Relaxed surfaces of FeNi2 (Immm)

Miller indices refer to the conventional cell with roughly a = 2.5 Å, b = 7.5 Å, c = 3.5 Å. A slab's termination, or an adsorbate's site, needn't be the most stable one. Unless it was free, the lattice is the bulk crystal's, which may come from another functional.

A (101) slab (5 Fe and 10 Ni atoms, net moment 21.5 μB), relaxed in r2SCAN:
15
Lattice="4.2551 0 0 -2.1275 3.7982 0 0 0 22.2687" pbc="T T F"
Fe 0.051 0 7.013
Ni 2.142 1.264 7.136
Ni 0.015 2.534 7.136
Fe 2.789 0 9.09
Ni 0.633 1.253 9.089
Ni 2.76 2.545 9.089
Fe 1.26 0 11.134
Ni 3.387 1.27 11.134
Ni 1.26 2.528 11.134
Fe 3.986 0 13.179
Ni 1.887 1.253 13.179
Ni -0.241 2.545 13.179
Ni 0.377 1.264 15.132
Ni 2.505 2.534 15.132
Fe 2.468 0 15.256

A (101) slab with O added as an adsorbate (15 Fe, 30 Ni and 1 O atoms, net moment 65.4 μB), relaxed in r2SCAN with the first 27 atoms held:
46
Lattice="-6.3826 3.7982 0 -6.3826 -3.7982 0 0 0 22.2687" pbc="T T F"
Fe -12.714 0 5.763
Fe -8.459 0 5.763
Fe -4.204 0 5.763
Ni -8.496 -2.534 5.886
Ni -10.623 -1.264 5.886
Ni -6.368 -1.264 5.886
Ni -10.623 1.264 5.886
Ni -6.368 1.264 5.886
Ni -8.496 2.534 5.886
Ni -5.75 -2.545 7.839
Ni -7.878 -1.253 7.839
Ni -3.623 -1.253 7.839
Fe -9.977 0 7.84
Fe -5.722 0 7.84
Fe -1.467 0 7.84
Ni -7.878 1.253 7.839
Ni -3.623 1.253 7.839
Ni -5.75 2.545 7.839
Ni -7.25 -2.528 9.884
Ni -9.378 -1.27 9.884
Ni -5.123 -1.27 9.884
Fe -11.506 0 9.884
Fe -7.25 0 9.884
Fe -2.995 0 9.884
Ni -9.378 1.27 9.884
Ni -5.123 1.27 9.884
Ni -7.25 2.528 9.884
Ni -4.493 -2.543 11.928
Ni -2.383 -1.251 11.919
Fe -8.784 -0.001 11.913
Fe -4.538 -0.009 11.936
Fe -0.274 0.016 11.927
Ni -6.638 1.248 11.919
Ni -2.382 1.253 11.916
Ni -4.523 2.548 11.912
Ni -6.63 -1.262 11.959
Ni -8.193 -1.261 13.859
Ni -8.177 1.264 13.863
Ni -3.901 1.284 13.858
Ni -6.041 2.534 13.864
Ni -6.075 -2.603 14.018
Ni -3.876 -1.261 13.978
Fe -10.307 -0.062 13.978
Fe -1.825 -0.013 13.972
Fe -6.113 0.056 14.055
O -5.343 -1.262 15.093

A (101) slab with O added as an adsorbate (15 Fe, 30 Ni and 1 O atoms, net moment 65.2 μB), relaxed in r2SCAN with the first 27 atoms held:
46
Lattice="-6.3826 3.7982 0 -6.3826 -3.7982 0 0 0 22.2687" pbc="T T F"
Fe -12.714 0 5.763
Fe -8.459 0 5.763
Fe -4.204 0 5.763
Ni -8.496 -2.534 5.886
Ni -10.623 -1.264 5.886
Ni -6.368 -1.264 5.886
Ni -10.623 1.264 5.886
Ni -6.368 1.264 5.886
Ni -8.496 2.534 5.886
Ni -5.75 -2.545 7.839
Ni -7.878 -1.253 7.839
Ni -3.623 -1.253 7.839
Fe -9.977 0 7.84
Fe -5.722 0 7.84
Fe -1.467 0 7.84
Ni -7.878 1.253 7.839
Ni -3.623 1.253 7.839
Ni -5.75 2.545 7.839
Ni -7.25 -2.528 9.884
Ni -9.378 -1.27 9.884
Ni -5.123 -1.27 9.884
Fe -11.506 0 9.884
Fe -7.25 0 9.884
Fe -2.995 0 9.884
Ni -9.378 1.27 9.884
Ni -5.123 1.27 9.884
Ni -7.25 2.528 9.884
Ni -4.508 -2.546 11.925
Ni -6.623 -1.26 11.931
Ni -2.379 -1.247 11.926
Fe -8.779 0 11.91
Fe -4.531 0 11.916
Fe -0.282 0 11.936
Ni -2.379 1.247 11.926
Ni -6.623 1.26 11.931
Ni -4.508 2.546 11.925
Ni -3.907 -1.256 13.868
Ni -8.17 -1.245 13.856
Ni -8.17 1.245 13.856
Ni -3.907 1.256 13.868
Ni -6.016 -2.515 13.965
Fe -10.263 0 13.987
Fe -6.066 0 13.982
Ni -6.016 2.515 13.965
Fe -1.851 0 14.07
O -0.328 0 15.12

A (101) slab with O added as an adsorbate (15 Fe, 30 Ni and 1 O atoms, net moment 65.5 μB), relaxed in r2SCAN with the first 27 atoms held:
46
Lattice="-6.3826 3.7982 0 -6.3826 -3.7982 0 0 0 22.2687" pbc="T T F"
Fe -12.714 0 5.763
Fe -8.459 0 5.763
Fe -4.204 0 5.763
Ni -8.496 -2.534 5.886
Ni -10.623 -1.264 5.886
Ni -6.368 -1.264 5.886
Ni -10.623 1.264 5.886
Ni -6.368 1.264 5.886
Ni -8.496 2.534 5.886
Ni -5.75 -2.545 7.839
Ni -7.878 -1.253 7.839
Ni -3.623 -1.253 7.839
Fe -9.977 0 7.84
Fe -5.722 0 7.84
Fe -1.467 0 7.84
Ni -7.878 1.253 7.839
Ni -3.623 1.253 7.839
Ni -5.75 2.545 7.839
Ni -7.25 -2.528 9.884
Ni -9.378 -1.27 9.884
Ni -5.123 -1.27 9.884
Fe -11.506 0 9.884
Fe -7.25 0 9.884
Fe -2.995 0 9.884
Ni -9.378 1.27 9.884
Ni -5.123 1.27 9.884
Ni -7.25 2.528 9.884
Ni -4.498 -2.538 11.917
Ni -6.641 -1.253 11.903
Ni -2.369 -1.255 11.905
Fe -8.797 0.004 11.921
Fe -4.529 0.015 11.932
Fe -0.263 -0.01 11.933
Ni -2.394 1.241 11.939
Ni -6.624 1.261 11.944
Ni -4.498 2.551 11.936
Ni -6.008 -2.497 13.855
Ni -8.111 -1.252 13.856
Ni -3.872 -1.23 13.86
Ni -8.138 1.275 13.856
Fe -6.07 -0.056 13.987
Fe -1.773 -0.002 13.97
Ni -3.842 1.251 14
Ni -6.054 2.507 13.974
Fe -10.27 0.084 14.077
O -4.593 2.528 15.115
